Relaxed structures: P6/mmm BaAg5(11-21) on Pnma YScO3(110)

2 cells of BaAg5(11-21) on 2 of YScO3(110), with [1-100] along [1-10]; the film is strained by +0.4% and −3.5% in the plane and +1.8% along its normal. The learned potential PET-MAD placed the film on the substrate, for up to three pairs of terminations. DFT then relaxed up to 6 Å on each side of the interface, with the rest of the substrate held and the rest of the film rigid, and the same atoms of each slab alone.

The interface (50 Ag, 10 Ba, 96 O, 32 Sc and 32 Y atoms), relaxed in r2SCAN+rVV10:
220
Lattice="0 9.7409 0 -10.8338 0 0 0 0 44.8" pbc="T T F"
Y -5.483 0.507 6.809
Y -0.066 0.507 6.809
O -9.964 8.279 6.896
O -4.547 8.279 6.896
O -7.563 0.289 6.976
O -2.146 0.289 6.976
O -6.138 2.626 7.31
O -0.722 2.626 7.31
Sc -7.951 2.087 7.977
Sc -2.534 2.087 7.977
Sc -10.744 6.872 8.007
Sc -5.327 6.872 8.007
O -9.735 0.922 8.566
O -4.318 0.922 8.566
Y -8.34 8.783 8.684
Y -2.923 8.783 8.684
O -8.781 3.748 8.762
O -3.364 3.748 8.762
O -6.263 5.413 9.09
O -0.846 5.413 9.09
O -9.17 6.723 9.142
O -3.753 6.723 9.142
O -6.172 8.279 9.203
O -0.755 8.279 9.203
Y -5.418 3.352 9.295
Y -0.001 3.352 9.295
O -7.097 1.365 9.633
O -1.68 1.365 9.633
Sc -8.068 5.18 10.064
Sc -2.651 5.18 10.064
Sc -5.417 0.304 10.281
Sc 0 0.304 10.281
O -9.188 8.969 10.782
O -3.771 8.969 10.782
O -10.143 2.084 11.106
O -4.726 2.084 11.106
Y -10.721 6.918 11.067
Y -5.304 6.918 11.067
O -7.08 3.736 11.284
O -1.664 3.736 11.284
O -9.735 4.944 11.394
O -4.318 4.944 11.394
O -7.421 6.603 11.59
O -2.004 6.603 11.59
Y -8.024 1.744 11.656
Y -2.607 1.744 11.656
O -6.468 9.477 11.928
O -1.051 9.477 11.928
Sc -5.417 3.511 12.485
Sc 0 3.511 12.485
Sc -8.125 8.382 12.485
Sc -2.708 8.382 12.485
O -9.809 7.305 13.065
O -4.392 7.305 13.065
Y -8.228 5.322 13.347
Y -2.811 5.322 13.347
O -8.827 0.429 13.378
O -3.41 0.429 13.378
O -6.442 2.051 13.595
O -1.025 2.051 13.595
O -9.151 3.296 13.689
O -3.734 3.296 13.689
Y -5.519 0.025 13.936
Y -0.103 0.025 13.936
O -6.119 4.917 13.905
O -0.702 4.917 13.905
O -7.1 7.782 14.218
O -1.683 7.782 14.218
Sc -8.125 1.835 14.799
Sc -2.708 1.835 14.799
Sc -5.417 6.705 14.799
Sc 0 6.705 14.799
O -9.151 5.629 15.379
O -3.734 5.629 15.379
Y -10.731 3.646 15.661
Y -5.314 3.646 15.661
O -10.132 8.494 15.692
O -4.715 8.494 15.692
O -7.1 0.374 15.908
O -1.683 0.374 15.908
O -9.809 1.619 16.003
O -4.392 1.619 16.003
O -7.423 3.241 16.22
O -2.006 3.241 16.22
Y -8.023 8.089 16.25
Y -2.606 8.089 16.25
O -6.442 6.106 16.532
O -1.025 6.106 16.532
Sc -5.417 0.159 17.113
Sc 0 0.159 17.113
Sc -8.125 5.029 17.113
Sc -2.708 5.029 17.113
O -9.809 3.952 17.693
O -4.392 3.952 17.693
Y -8.228 1.969 17.975
Y -2.811 1.969 17.975
O -8.827 6.817 18.006
O -3.41 6.817 18.006
O -6.442 8.439 18.222
O -1.025 8.439 18.222
O -9.151 9.684 18.317
O -3.734 9.684 18.317
O -6.119 1.565 18.533
O -0.702 1.565 18.533
Y -5.519 6.413 18.564
Y -0.103 6.413 18.564
O -7.1 4.43 18.846
O -1.683 4.43 18.846
Sc -5.417 3.353 19.426
Sc 0 3.353 19.426
Sc -8.125 8.223 19.426
Sc -2.708 8.223 19.426
O -3.781 2.24 19.973
O -9.164 2.285 19.991
Y -10.74 0.241 20.21
Y -5.312 0.252 20.254
O -4.727 5.129 20.309
O -10.111 5.126 20.374
O -1.584 6.815 20.543
O -7.069 6.782 20.568
O -4.373 7.99 20.621
O -9.77 7.994 20.684
O -7.434 9.64 20.792
O -2.014 9.649 20.79
Y -7.984 4.762 20.875
Y -2.602 4.83 20.887
O -6.498 2.749 21.107
O -1.091 2.802 21.114
Sc -8.117 1.657 21.632
Sc -2.74 1.7 21.64
Sc -10.759 6.529 21.877
Sc -5.366 6.511 21.857
O -9.827 0.666 22.199
O -4.439 0.673 22.289
Y -2.75 8.337 22.543
Y -8.077 8.347 22.609
O -3.442 3.481 22.668
O -6.455 4.961 22.744
O -3.529 6.264 22.714
O -8.838 3.369 22.843
O -1.05 5.055 22.823
O -9.007 6.296 23.033
Y -5.548 2.865 23.145
O -6.027 7.973 23.148
Y -0.234 3.014 23.175
O -7.027 0.956 23.346
O -1.654 1.039 23.271
O -0.708 7.898 23.279
Sc -10.778 9.703 23.752
Sc -7.947 4.793 24.012
Sc -2.666 4.891 23.976
Sc -5.265 9.622 24.026
O -9.049 8.999 24.515
O -3.442 9 24.499
O -10.444 1.657 24.87
O -4.638 1.761 24.937
O -6.969 3.311 24.948
O -1.755 3.41 24.934
Y -8.339 1.485 25.003
Y -2.558 1.373 25.201
Ba -10.376 7.111 25.75
Ag -3.304 7.142 26.019
Ag -10.684 3.6 26.802
Ba -5.518 2.952 26.993
Ag -2.452 4.811 27.147
Ag -8.298 4.905 27.116
Ag -10.519 0.525 27.283
Ag -5.073 9.081 27.261
Ag -7.746 9.701 27.398
Ag -2.252 9.259 27.463
Ag -7.007 7.119 28.251
Ag -1.732 2.244 28.372
Ag -3.761 0.714 29.52
Ag -0.916 4.716 29.526
Ba -3.685 7.037 29.487
Ag -9.198 8.616 29.464
Ba -9.11 2.315 29.6
Ag -9.12 5.698 29.584
Ag -3.638 3.808 29.65
Ag -6.442 4.781 29.694
Ag -6.404 9.459 29.767
Ag -0.943 9.676 29.785
Ag -5.64 2.277 30.855
Ag -0.236 7.134 30.895
Ag -7.552 0.66 32.11
Ba -2.134 2.268 32.106
Ag -7.554 3.878 32.108
Ag -10.262 4.705 32.109
Ag -4.846 4.706 32.108
Ag -2.135 5.53 32.11
Ba -7.55 7.139 32.106
Ag -2.137 8.749 32.108
Ag -10.263 9.576 32.108
Ag -4.845 9.576 32.109
Ag -9.47 2.269 33.349
Ag -4.053 7.139 33.349
Ag -0.576 0.719 34.595
Ba -6.067 2.271 34.603
Ag -0.579 3.825 34.589
Ag -8.745 4.72 34.571
Ag -3.327 4.692 34.572
Ag -5.992 5.589 34.595
Ba -0.65 7.141 34.603
Ag -5.996 8.696 34.589
Ag -8.744 9.562 34.572
Ag -3.328 9.591 34.571
Ag -2.527 2.271 35.839
Ag -7.944 7.141 35.839
Ag -4.497 3.827 37.05
Ag -7.228 4.683 36.989
Ag -1.813 4.729 36.989
Ag -9.914 8.697 37.05
Ag -7.23 9.6 36.989
Ag -1.811 9.554 36.989
Ag -4.496 0.72 37.053
Ag -9.912 5.59 37.053
Ba -9.968 2.27 37.367
Ba -4.551 7.14 37.367
Ag -6.554 2.271 38.017
Ag -1.137 7.142 38.017

The strained slab of P6/mmm BaAg5(11-21) alone (50 Ag and 10 Ba atoms), relaxed in r2SCAN+rVV10:
60
Lattice="0 9.7409 0 -10.8338 0 0 0 0 25.6" pbc="T T F"
Ba -5.301 2.249 7.256
Ba -10.718 7.12 7.256
Ag -10.596 0.747 7.432
Ag -10.596 3.752 7.431
Ag -5.179 5.618 7.432
Ag -5.179 8.622 7.431
Ag -7.966 4.648 7.567
Ag -2.549 4.721 7.567
Ag -2.549 9.519 7.567
Ag -7.966 9.592 7.567
Ag -1.744 2.25 8.693
Ag -7.161 7.12 8.693
Ag -3.719 0.709 9.936
Ba -9.116 2.249 9.921
Ag -3.718 3.79 9.937
Ag -6.41 4.687 9.93
Ag -0.993 4.683 9.93
Ag -9.135 5.579 9.936
Ba -3.699 7.12 9.921
Ag -9.135 8.661 9.937
Ag -6.41 9.554 9.93
Ag -0.993 9.557 9.93
Ag -5.675 2.25 11.161
Ag -0.258 7.12 11.161
Ag -7.575 0.64 12.417
Ba -2.157 2.249 12.414
Ag -7.577 3.858 12.416
Ag -10.285 4.685 12.417
Ag -4.869 4.686 12.416
Ag -2.159 5.51 12.417
Ba -7.574 7.119 12.414
Ag -2.16 8.729 12.416
Ag -10.286 9.556 12.416
Ag -4.868 9.556 12.417
Ag -9.493 2.249 13.656
Ag -4.076 7.119 13.656
Ag -0.599 0.699 14.902
Ba -6.09 2.251 14.911
Ag -0.602 3.805 14.897
Ag -8.769 4.7 14.879
Ag -3.35 4.672 14.88
Ag -6.016 5.569 14.902
Ba -0.673 7.121 14.911
Ag -6.019 8.676 14.897
Ag -8.767 9.542 14.88
Ag -3.352 9.57 14.879
Ag -2.551 2.251 16.147
Ag -7.967 7.121 16.147
Ag -7.251 4.663 17.297
Ag -1.836 4.709 17.297
Ag -1.834 9.534 17.297
Ag -7.253 9.58 17.297
Ag -4.519 0.7 17.361
Ag -4.52 3.807 17.357
Ag -9.936 5.57 17.361
Ag -9.937 8.677 17.357
Ba -9.992 2.25 17.675
Ba -4.575 7.12 17.675
Ag -6.577 2.251 18.324
Ag -1.16 7.122 18.324

The interface (50 Ag, 10 Ba, 96 O, 32 Sc and 32 Y atoms), relaxed in r2SCAN+rVV10:
220
Lattice="0 9.7409 0 -10.8338 0 0 0 0 44.8" pbc="T T F"
Y -5.483 0.507 6.952
Y -0.066 0.507 6.952
O -9.964 8.279 7.039
O -4.547 8.279 7.039
O -7.563 0.289 7.119
O -2.146 0.289 7.119
O -6.138 2.626 7.453
O -0.722 2.626 7.453
Sc -7.951 2.087 8.12
Sc -2.534 2.087 8.12
Sc -10.744 6.872 8.149
Sc -5.327 6.872 8.149
O -9.735 0.922 8.709
O -4.318 0.922 8.709
Y -8.34 8.783 8.827
Y -2.923 8.783 8.827
O -8.781 3.748 8.905
O -3.364 3.748 8.905
O -6.263 5.413 9.233
O -0.846 5.413 9.233
O -9.17 6.723 9.284
O -3.753 6.723 9.284
O -6.172 8.279 9.345
O -0.755 8.279 9.345
Y -5.418 3.352 9.438
Y -0.001 3.352 9.438
O -7.097 1.365 9.776
O -1.68 1.365 9.776
Sc -8.068 5.18 10.207
Sc -2.651 5.18 10.207
Sc -5.417 0.304 10.424
Sc 0 0.304 10.424
O -9.188 8.969 10.925
O -3.771 8.969 10.925
O -10.143 2.084 11.249
O -4.726 2.084 11.249
Y -10.721 6.918 11.21
Y -5.304 6.918 11.21
O -7.08 3.736 11.427
O -1.664 3.736 11.427
O -9.735 4.944 11.537
O -4.318 4.944 11.537
O -7.421 6.603 11.733
O -2.004 6.603 11.733
Y -8.024 1.744 11.798
Y -2.607 1.744 11.798
O -6.468 9.477 12.07
O -1.051 9.477 12.07
Sc -5.417 3.511 12.627
Sc 0 3.511 12.627
Sc -8.125 8.382 12.627
Sc -2.708 8.382 12.627
O -9.809 7.305 13.207
O -4.392 7.305 13.207
O -8.827 0.429 13.52
O -3.41 0.429 13.52
Y -8.228 5.322 13.49
Y -2.811 5.322 13.49
O -6.442 2.051 13.737
O -1.025 2.051 13.737
O -9.151 3.296 13.831
O -3.734 3.296 13.831
O -6.119 4.917 14.048
O -0.702 4.917 14.048
Y -5.519 0.025 14.079
Y -0.103 0.025 14.079
O -7.1 7.782 14.361
O -1.683 7.782 14.361
Sc -8.125 1.835 14.941
Sc -2.708 1.835 14.941
Sc -5.417 6.705 14.941
Sc 0 6.705 14.941
O -9.151 5.629 15.521
O -3.734 5.629 15.521
Y -10.731 3.646 15.804
Y -5.314 3.646 15.804
O -10.132 8.494 15.834
O -4.715 8.494 15.834
O -7.1 0.374 16.051
O -1.683 0.374 16.051
O -9.809 1.619 16.145
O -4.392 1.619 16.145
O -7.423 3.241 16.362
O -2.006 3.241 16.362
Y -8.023 8.089 16.393
Y -2.606 8.089 16.393
O -6.442 6.106 16.675
O -1.025 6.106 16.675
Sc -5.417 0.159 17.255
Sc 0 0.159 17.255
Sc -8.125 5.029 17.255
Sc -2.708 5.029 17.255
O -9.809 3.952 17.835
O -4.392 3.952 17.835
Y -8.228 1.969 18.118
Y -2.811 1.969 18.118
O -8.827 6.817 18.148
O -3.41 6.817 18.148
O -6.442 8.439 18.365
O -1.025 8.439 18.365
O -9.151 9.684 18.459
O -3.734 9.684 18.459
O -6.119 1.565 18.676
O -0.702 1.565 18.676
Y -5.519 6.413 18.707
Y -0.103 6.413 18.707
O -7.1 4.43 18.989
O -1.683 4.43 18.989
Sc -5.417 3.353 19.569
Sc 0 3.353 19.569
Sc -8.125 8.223 19.569
Sc -2.708 8.223 19.569
O -9.179 2.274 20.145
O -3.769 2.251 20.116
Y -10.744 0.231 20.37
Y -5.312 0.272 20.405
O -10.146 5.107 20.547
O -4.711 5.137 20.454
O -7.019 6.779 20.644
O -1.608 6.803 20.716
O -9.776 7.988 20.811
O -4.355 8.013 20.803
Y -7.994 4.81 21.027
Y -2.613 4.811 21.011
O -7.437 9.626 20.954
O -2.022 9.665 20.953
O -6.447 2.71 21.247
O -1.112 2.802 21.204
Sc -8.081 1.661 21.764
Sc -2.736 1.708 21.796
Sc -5.386 6.545 21.99
Sc -10.772 6.545 22.061
O -9.843 0.71 22.37
O -4.452 0.702 22.444
Y -2.733 8.324 22.694
O -3.45 3.477 22.798
Y -8.201 8.416 22.804
O -8.686 3.468 22.87
O -6.394 4.977 22.891
O -3.552 6.27 22.932
O -8.939 6.296 23.015
Y -10.825 3.027 23.085
O -1.018 4.98 23.085
Y -5.579 2.864 23.307
O -6.168 7.922 23.305
O -0.646 8.062 23.281
O -7.105 0.954 23.494
O -1.601 1.252 23.488
Sc -10.788 0.081 24.002
Sc -2.721 4.871 24.111
Sc -5.333 9.56 24.138
Sc -7.867 4.936 24.155
O -3.473 9.041 24.603
O -9.098 9.113 24.82
O -10.259 1.949 24.905
O -4.961 1.597 25.1
O -7.002 3.441 25.145
Y -2.856 1.336 25.245
Y -8.207 1.554 25.277
O -2.969 3.568 25.572
Ag -6.491 8.042 26.662
Ag -0.96 3.167 26.812
Ba -9.899 7.96 26.999
Ba -5.098 3.305 27.065
Ag -9.847 4.766 27.745
Ag -4.436 6.516 27.676
Ag -1.732 5.622 27.79
Ag -7.26 5.697 27.793
Ag -4.5 9.652 27.781
Ag -1.791 0.723 27.95
Ag -9.958 1.435 27.946
Ag -7.256 0.579 27.978
Ag -7.991 3.129 29.02
Ag -2.521 8.017 28.986
Ag -5.921 1.601 30.214
Ba -0.656 3.176 30.208
Ag -5.958 4.68 30.191
Ag -3.283 5.589 30.218
Ag -0.504 6.494 30.161
Ba -5.988 7.978 30.18
Ag -0.476 9.525 30.199
Ag -3.277 0.669 30.301
Ag -8.68 5.555 30.276
Ag -8.671 0.73 30.358
Ag -4.037 3.149 31.503
Ag -9.438 7.99 31.519
Ag -10.22 0.7 32.727
Ag -4.804 0.7 32.727
Ag -2.097 1.524 32.728
Ba -7.516 3.133 32.725
Ag -2.095 4.743 32.727
Ag -10.221 5.57 32.727
Ag -4.803 5.571 32.727
Ag -7.514 6.395 32.728
Ba -2.099 8.004 32.725
Ag -7.512 9.614 32.727
Ag -0.192 3.134 33.983
Ag -5.609 8.004 33.983
Ag -6.332 0.702 35.215
Ag -0.915 0.7 35.218
Ag -9.066 1.587 35.196
Ba -3.63 3.134 35.195
Ag -9.063 4.686 35.191
Ag -6.332 5.571 35.218
Ag -0.915 5.573 35.215
Ag -3.649 6.457 35.196
Ba -9.047 8.005 35.195
Ag -3.646 9.557 35.191
Ag -7.115 3.136 36.464
Ag -1.698 8.006 36.464
Ag -7.911 0.66 37.593
Ag -2.492 0.745 37.592
Ag -2.494 5.531 37.593
Ag -7.909 5.615 37.592
Ag -5.114 1.662 37.696
Ag -5.113 4.617 37.695
Ag -10.531 6.532 37.696
Ag -10.53 9.488 37.695
Ba -10.667 3.137 37.859
Ba -5.25 8.007 37.859

The strained slab of P6/mmm BaAg5(11-21) alone (50 Ag and 10 Ba atoms), relaxed in r2SCAN+rVV10:
60
Lattice="0 9.7409 0 -10.8338 0 0 0 0 25.6" pbc="T T F"
Ag -1.113 3.129 7.287
Ag -6.527 7.999 7.287
Ba -4.555 3.128 7.888
Ba -9.967 8 7.894
Ag -9.883 1.564 8.227
Ag -9.886 4.697 8.232
Ag -4.469 6.43 8.232
Ag -4.468 9.568 8.233
Ag -7.202 0.658 8.328
Ag -1.783 0.728 8.33
Ag -1.786 5.529 8.329
Ag -7.202 5.599 8.329
Ag -7.928 3.129 9.446
Ag -2.511 7.999 9.447
Ba -0.611 3.127 10.648
Ba -6.027 7.998 10.65
Ag -8.694 0.706 10.728
Ag -3.276 0.68 10.731
Ag -5.951 1.586 10.682
Ag -5.951 4.669 10.683
Ag -8.693 5.55 10.73
Ag -3.275 5.576 10.73
Ag -0.534 6.455 10.684
Ag -0.536 9.539 10.687
Ag -4.027 3.128 11.944
Ag -9.442 7.998 11.942
Ag -10.224 0.693 13.184
Ag -4.808 0.692 13.185
Ag -2.1 1.517 13.186
Ba -7.519 3.126 13.182
Ag -2.099 4.736 13.185
Ag -10.224 5.563 13.185
Ag -4.807 5.563 13.184
Ag -7.517 6.387 13.186
Ba -2.102 7.996 13.182
Ag -7.515 9.606 13.185
Ag -0.195 3.126 14.441
Ag -5.612 7.997 14.441
Ag -9.066 4.679 15.648
Ag -3.649 9.549 15.648
Ag -6.336 0.695 15.673
Ag -0.919 0.693 15.676
Ag -9.069 1.579 15.654
Ba -3.634 3.127 15.653
Ag -6.336 5.563 15.676
Ag -0.919 5.565 15.673
Ag -3.652 6.45 15.654
Ba -9.05 7.997 15.653
Ag -7.119 3.129 16.921
Ag -1.702 7.999 16.921
Ag -2.495 0.737 18.05
Ag -7.912 5.608 18.05
Ag -7.914 0.653 18.051
Ag -2.497 5.523 18.051
Ag -5.117 1.654 18.154
Ag -5.116 4.61 18.152
Ag -10.534 6.525 18.154
Ag -10.533 9.48 18.152
Ba -10.671 3.129 18.316
Ba -5.254 8 18.316

The interface (50 Ag, 10 Ba, 96 O, 32 Sc and 32 Y atoms), relaxed in r2SCAN+rVV10:
220
Lattice="0 9.7409 0 -10.8338 0 0 0 0 44.8" pbc="T T F"
O -10.13 5.636 6.759
O -4.713 5.636 6.759
Y -8.175 5.24 7.325
Y -2.758 5.24 7.325
O -7.39 7.277 7.291
O -1.973 7.277 7.291
O -6.933 3.228 7.47
O -1.516 3.228 7.47
Sc -5.58 6.801 8.009
Sc -0.163 6.801 8.009
Sc -8.261 2.067 8.288
Sc -2.844 2.067 8.288
O -9.495 0.5 8.508
O -4.078 0.5 8.508
O -9.041 3.787 8.979
O -3.624 3.787 8.979
Y -8.155 8.495 8.99
Y -2.738 8.495 8.99
O -6.566 5.472 9.242
O -1.149 5.472 9.242
O -9.281 6.61 9.344
O -3.864 6.61 9.344
Y -5.745 3.46 9.404
Y -0.328 3.46 9.404
O -6.051 8.318 9.505
O -0.634 8.318 9.505
O -7.02 1.438 9.711
O -1.603 1.438 9.711
Sc -10.714 0.326 10.267
Sc -5.297 0.326 10.267
Sc -8.237 5.182 10.441
Sc -2.82 5.182 10.441
O -9.135 8.982 11.002
O -3.718 8.982 11.002
O -10.085 2.133 11.158
O -4.668 2.133 11.158
Y -10.758 7.031 11.236
Y -5.341 7.031 11.236
O -7.115 3.709 11.448
O -1.698 3.709 11.448
O -9.825 5.007 11.678
O -4.408 5.007 11.678
Y -7.987 1.656 11.819
Y -2.57 1.656 11.819
O -7.456 6.596 11.785
O -2.039 6.596 11.785
O -6.439 9.485 12.069
O -1.022 9.485 12.069
Sc -5.417 3.511 12.677
Sc 0 3.511 12.677
Sc -8.125 8.382 12.677
Sc -2.708 8.382 12.677
O -9.809 7.305 13.257
O -4.392 7.305 13.257
Y -8.228 5.322 13.539
Y -2.811 5.322 13.539
O -8.827 0.429 13.57
O -3.41 0.429 13.57
O -6.442 2.051 13.787
O -1.025 2.051 13.787
O -9.151 3.296 13.881
O -3.734 3.296 13.881
Y -5.519 0.025 14.128
Y -0.103 0.025 14.128
O -6.119 4.917 14.098
O -0.702 4.917 14.098
O -7.1 7.782 14.411
O -1.683 7.782 14.411
Sc -8.125 1.835 14.991
Sc -2.708 1.835 14.991
Sc -5.417 6.705 14.991
Sc 0 6.705 14.991
O -9.151 5.629 15.571
O -3.734 5.629 15.571
Y -10.731 3.646 15.853
Y -5.314 3.646 15.853
O -10.132 8.494 15.884
O -4.715 8.494 15.884
O -7.1 0.374 16.101
O -1.683 0.374 16.101
O -9.809 1.619 16.195
O -4.392 1.619 16.195
O -7.423 3.241 16.412
O -2.006 3.241 16.412
Y -8.023 8.089 16.442
Y -2.606 8.089 16.442
O -6.442 6.106 16.725
O -1.025 6.106 16.725
Sc -5.417 0.159 17.305
Sc 0 0.159 17.305
Sc -8.125 5.029 17.305
Sc -2.708 5.029 17.305
O -9.809 3.952 17.885
O -4.392 3.952 17.885
Y -8.228 1.969 18.167
Y -2.811 1.969 18.167
O -8.827 6.817 18.198
O -3.41 6.817 18.198
O -6.442 8.439 18.415
O -1.025 8.439 18.415
O -9.151 9.684 18.509
O -3.734 9.684 18.509
O -6.119 1.565 18.726
O -0.702 1.565 18.726
Y -5.519 6.413 18.756
Y -0.103 6.413 18.756
O -7.1 4.43 19.039
O -1.683 4.43 19.039
Sc -5.417 3.353 19.619
Sc 0 3.353 19.619
Sc -8.125 8.223 19.619
Sc -2.708 8.223 19.619
O -9.11 2.274 20.225
O -3.739 2.257 20.23
Y -5.275 0.335 20.496
Y -10.709 0.352 20.498
O -10.139 5.135 20.486
O -4.773 5.134 20.502
O -7.114 6.746 20.698
O -1.688 6.749 20.656
O -9.815 8.033 20.844
O -4.415 8.023 20.828
Y -8.052 4.715 21.046
Y -2.648 4.711 21.08
O -7.376 9.618 21.102
O -1.984 9.591 21.084
O -1.004 2.686 21.275
O -6.36 2.757 21.393
Sc -5.448 6.534 21.88
Sc -0.079 6.502 21.886
Sc -2.639 1.646 21.998
Sc -7.989 1.66 22.013
O -4.307 0.528 22.635
O -9.725 0.624 22.59
O -8.795 3.385 22.757
O -3.659 6.203 22.839
Y -2.895 8.248 22.784
Y -8.355 8.28 22.776
O -3.343 3.396 22.873
O -1.122 5.004 22.852
O -9.208 6.222 22.99
O -6.501 5.112 23.084
Y -0.09 3.112 23.298
O -6.247 7.967 23.336
O -0.761 7.894 23.375
Y -5.406 3.196 23.459
O -1.442 1.298 23.626
O -6.819 1.368 23.869
Sc -0.101 9.628 24.086
Sc -8.281 4.775 24.199
Sc -2.745 5.013 24.242
Sc -5.402 9.606 24.194
O -4.004 8.273 24.725
O -9.293 8.696 24.727
O -10.056 4.373 24.971
Y -5.801 6.544 25.034
O -4.563 4.744 25.075
Y -10.439 6.601 25.083
O -7.923 6.316 25.369
O -1.675 6.111 25.47
Ba -8.285 1.313 26.225
Ag -1.329 1.544 26.162
Ag -5.868 3.833 26.962
Ba -2.945 7.526 26.963
Ag -3.11 3.434 27.085
Ag -0.406 3.991 27.095
Ag -8.329 7.896 27.123
Ag -5.826 8.955 27.226
Ag -0.128 9.078 27.241
Ag -8.435 4.643 27.28
Ag -4.858 1.563 28.199
Ag -10.385 6.463 28.364
Ag -7.042 3.057 29.369
Ag -1.64 4.954 29.428
Ag -6.947 0.101 29.547
Ba -1.564 1.642 29.452
Ag -4.333 4.049 29.546
Ag -9.75 4.004 29.61
Ba -6.901 6.406 29.573
Ag -9.526 8.869 29.585
Ag -1.41 8.085 29.73
Ag -4.254 8.989 29.696
Ag -8.899 1.586 30.837
Ag -3.47 6.459 30.808
Ba -5.399 1.568 32.05
Ag -10.82 3.178 32.052
Ag -8.112 4.005 32.052
Ag -2.694 4.005 32.053
Ag -5.401 4.83 32.054
Ba -10.816 6.439 32.05
Ag -5.403 8.048 32.052
Ag -8.111 8.875 32.053
Ag -2.695 8.876 32.052
Ag -10.818 9.7 32.054
Ag -1.902 1.568 33.292
Ag -7.319 6.439 33.292
Ag -3.841 0.018 34.539
Ba -9.332 1.57 34.547
Ag -3.845 3.125 34.533
Ag -6.593 3.992 34.516
Ag -1.177 4.02 34.515
Ag -9.258 4.889 34.539
Ba -3.916 6.441 34.547
Ag -9.262 7.995 34.533
Ag -6.594 8.89 34.515
Ag -1.176 8.862 34.516
Ag -5.793 1.57 35.783
Ag -0.376 6.441 35.783
Ag -10.494 3.983 36.933
Ag -5.079 4.029 36.933
Ag -10.496 8.899 36.933
Ag -5.077 8.853 36.933
Ag -7.762 0.019 36.998
Ag -7.763 3.126 36.994
Ag -2.345 4.89 36.998
Ag -2.346 7.997 36.994
Ba -2.4 1.569 37.311
Ba -7.817 6.44 37.311
Ag -9.82 1.571 37.96
Ag -4.403 6.441 37.96
